Relaxed structures: P63/mmc Lu(10-10) on Fm-3m ScB12(100)

3 cells of Lu(10-10) on 2 of ScB12(100), with [0001] along [011]; the film is strained by −0.4% and −4.2% in the plane and +1.4% along its normal. The learned potential PET-MAD placed the film on the substrate, for up to three pairs of terminations. DFT then relaxed up to 6 Å on each side of the interface, with the rest of the substrate held and the rest of the film rigid, and the same atoms of each slab alone.

The interface (B72Lu24Sc6), relaxed in r2SCAN+rVV10:
102
Lattice="5.2314 0 0 0 10.4628 0 0 0 34.56" pbc="T T F"
B 3.696 0.286 6.759
B 4.945 1.535 6.756
B 3.696 5.518 6.759
B 4.945 6.767 6.756
B 2.063 0.079 7.016
B 5.152 3.167 7.019
B 2.063 5.311 7.016
B 5.152 8.399 7.019
Sc 2.68 2.552 7.13
Sc 2.68 7.783 7.13
B 1.001 4.228 7.854
B 1.001 9.46 7.854
B 0.927 0.909 7.965
B 4.325 4.305 7.97
B 0.927 6.141 7.965
B 4.325 9.537 7.97
B 4.422 0.813 8.244
B 4.422 6.045 8.244
B 1.754 3.478 9.207
B 1.754 8.709 9.207
B 1.762 1.708 9.261
B 3.523 3.47 9.263
B 1.762 6.94 9.261
B 3.523 8.702 9.263
B 3.551 1.68 9.415
B 3.551 6.912 9.415
B 0.877 2.649 10.513
B 2.581 4.354 10.515
Sc 0.005 5.222 10.539
B 0.877 7.881 10.513
B 2.581 9.586 10.515
Sc 0.005 10.454 10.539
B 2.554 0.813 10.552
B 4.418 2.675 10.552
B 2.554 6.044 10.552
B 4.418 7.907 10.552
B 1.73 1.73 11.784
B 3.502 1.73 11.784
B 1.73 3.502 11.784
B 3.502 3.502 11.784
B 1.73 6.961 11.784
B 3.502 6.961 11.784
B 1.73 8.733 11.784
B 3.502 8.733 11.784
B 0.859 0.883 12.954
B 4.328 0.903 12.969
B 0.916 4.327 13.023
B 4.356 4.384 12.969
B 0.858 6.095 12.97
B 4.308 6.14 13.017
B 0.896 9.563 12.98
B 4.351 9.596 12.958
Sc 2.608 2.572 14.118
Sc 2.595 7.915 14.118
B 3.451 0.028 14.207
B 5.19 1.786 14.211
B 0.017 3.474 14.233
B 5.189 6.997 14.237
B 0.016 8.684 14.211
B 1.769 10.461 14.204
B 1.755 5.222 14.301
B 3.461 5.26 14.303
B 0.984 1.023 15.392
B 4.234 9.454 15.393
B 4.478 0.733 15.543
B 4.253 4.172 15.483
B 0.965 6.301 15.483
B 0.741 9.742 15.539
B 0.687 4.569 15.737
B 4.532 5.904 15.738
B 1.903 1.946 16.516
B 3.248 3.169 16.498
B 1.97 7.302 16.498
B 3.317 8.528 16.511
B 1.651 8.925 16.747
B 3.572 1.551 16.759
B 1.743 3.645 16.767
B 3.475 6.832 16.764
Lu 0.021 0.034 17.81
Lu 5.086 3.448 18.023
Lu 0.124 7.077 18.022
Lu 2.599 5.254 18.706
Lu 2.547 1.94 18.971
Lu 2.682 8.579 18.961
Lu 5.223 5.269 20.926
Lu 5.199 1.78 21.019
Lu 0.029 8.765 21.009
Lu 2.617 6.995 21.949
Lu 2.613 0.035 21.961
Lu 2.606 3.541 21.954
Lu 5.228 0.039 24.004
Lu 5.228 3.526 24.004
Lu 5.228 7.014 24.004
Lu 2.615 1.783 25.052
Lu 2.615 5.271 25.052
Lu 2.615 8.758 25.052
Lu 0.001 1.78 26.904
Lu 0.001 5.267 26.904
Lu 0.001 8.755 26.904
Lu 2.618 0.039 27.987
Lu 2.618 3.527 27.987
Lu 2.618 7.015 27.987

The strained slab of P63/mmc Lu(10-10) alone (Lu24), relaxed in r2SCAN+rVV10:
24
Lattice="5.2314 0 0 0 10.4628 0 0 0 23.04" pbc="T T F"
Lu 0.015 0.042 6.456
Lu 0.015 3.529 6.456
Lu 0.015 7.017 6.456
Lu 2.631 1.785 7.586
Lu 2.631 5.273 7.586
Lu 2.631 8.761 7.586
Lu 0.015 1.786 9.373
Lu 0.015 5.273 9.373
Lu 0.015 8.761 9.373
Lu 2.631 0.042 10.477
Lu 2.631 3.529 10.477
Lu 2.631 7.017 10.477
Lu 0.015 0.042 12.52
Lu 0.015 3.529 12.52
Lu 0.015 7.017 12.52
Lu 2.633 1.786 13.567
Lu 2.633 5.273 13.567
Lu 2.633 8.761 13.567
Lu 0.019 1.782 15.419
Lu 0.019 5.27 15.419
Lu 0.019 8.757 15.419
Lu 2.636 0.042 16.502
Lu 2.636 3.53 16.502
Lu 2.636 7.017 16.502

The interface (B72Lu24Sc6), relaxed in r2SCAN+rVV10:
102
Lattice="5.2314 0 0 0 10.4628 0 0 0 34.56" pbc="T T F"
B 4.242 4.23 6.65
B 4.242 9.461 6.65
B 4.648 0.58 6.749
B 1.003 0.991 6.654
B 0.585 4.646 6.722
B 4.648 5.811 6.749
B 1.003 6.223 6.654
B 0.585 9.878 6.722
B 1.975 1.966 7.479
B 3.265 3.26 7.478
B 1.975 7.198 7.479
B 3.265 8.491 7.478
B 3.651 1.583 7.728
B 1.591 3.64 7.692
B 3.651 6.814 7.728
B 1.591 8.871 7.692
B 2.562 0.846 8.895
B 0.857 2.583 8.893
B 4.387 2.667 8.895
B 2.644 4.377 8.894
B 2.562 6.077 8.895
B 0.857 7.814 8.893
B 4.387 7.898 8.895
B 2.644 9.608 8.894
Sc 0.003 5.222 9.126
Sc 0.003 10.453 9.126
B 3.49 1.743 10.15
B 3.49 6.974 10.15
B 1.714 1.714 10.153
B 1.753 3.48 10.171
B 3.518 3.518 10.152
B 1.714 6.945 10.153
B 1.753 8.711 10.171
B 3.518 8.75 10.152
B 0.886 0.886 11.363
B 4.345 0.886 11.363
B 0.886 4.345 11.363
B 4.345 4.345 11.363
B 0.886 6.117 11.363
B 4.345 6.117 11.363
B 0.886 9.577 11.363
B 4.345 9.577 11.363
Sc 2.609 7.839 12.545
B 1.822 0.032 12.589
B 5.198 1.766 12.637
B 5.201 3.453 12.623
B 1.818 5.196 12.579
B 3.499 5.252 12.645
B 5.136 7.004 12.631
B 5.15 8.696 12.633
Sc 2.623 2.62 12.654
B 3.509 10.457 12.655
B 0.939 4.319 13.819
B 0.937 6.118 13.757
B 0.969 9.554 13.769
B 0.942 0.888 13.857
B 4.379 0.892 13.935
B 4.378 4.348 13.914
B 4.375 6.115 13.971
B 4.411 9.594 13.987
B 1.83 6.964 14.904
B 1.875 8.69 14.901
B 1.811 1.681 15.143
B 1.803 3.509 15.064
B 3.644 1.628 15.308
B 3.604 3.594 15.267
B 3.65 6.89 15.371
B 3.678 8.787 15.37
B 4.903 2.644 15.849
Sc 0.147 5.229 15.969
Sc 0.182 10.454 15.991
B 2.281 6.165 16.274
B 1.209 7.843 16.28
B 2.29 9.434 16.316
B 2.532 0.753 16.464
B 2.437 4.374 16.454
B 4.68 7.852 16.505
B 1.158 2.764 16.618
Lu 3.681 2.607 17.87
Lu 3.58 6.194 18.248
Lu 3.596 9.572 18.28
Lu 0.917 7.876 18.795
Lu 1.15 0.929 18.983
Lu 1.143 4.342 18.971
Lu 3.721 4.329 21.048
Lu 3.725 0.956 21.055
Lu 3.634 7.866 21.103
Lu 1.058 6.107 21.931
Lu 1.06 9.636 21.937
Lu 1.104 2.645 21.965
Lu 3.682 2.637 24.059
Lu 3.682 6.124 24.059
Lu 3.682 9.612 24.059
Lu 1.069 0.894 25.106
Lu 1.069 4.381 25.106
Lu 1.069 7.869 25.106
Lu 3.687 0.89 26.958
Lu 3.687 4.378 26.958
Lu 3.687 7.865 26.958
Lu 1.072 2.637 28.041
Lu 1.072 6.125 28.041
Lu 1.072 9.613 28.041
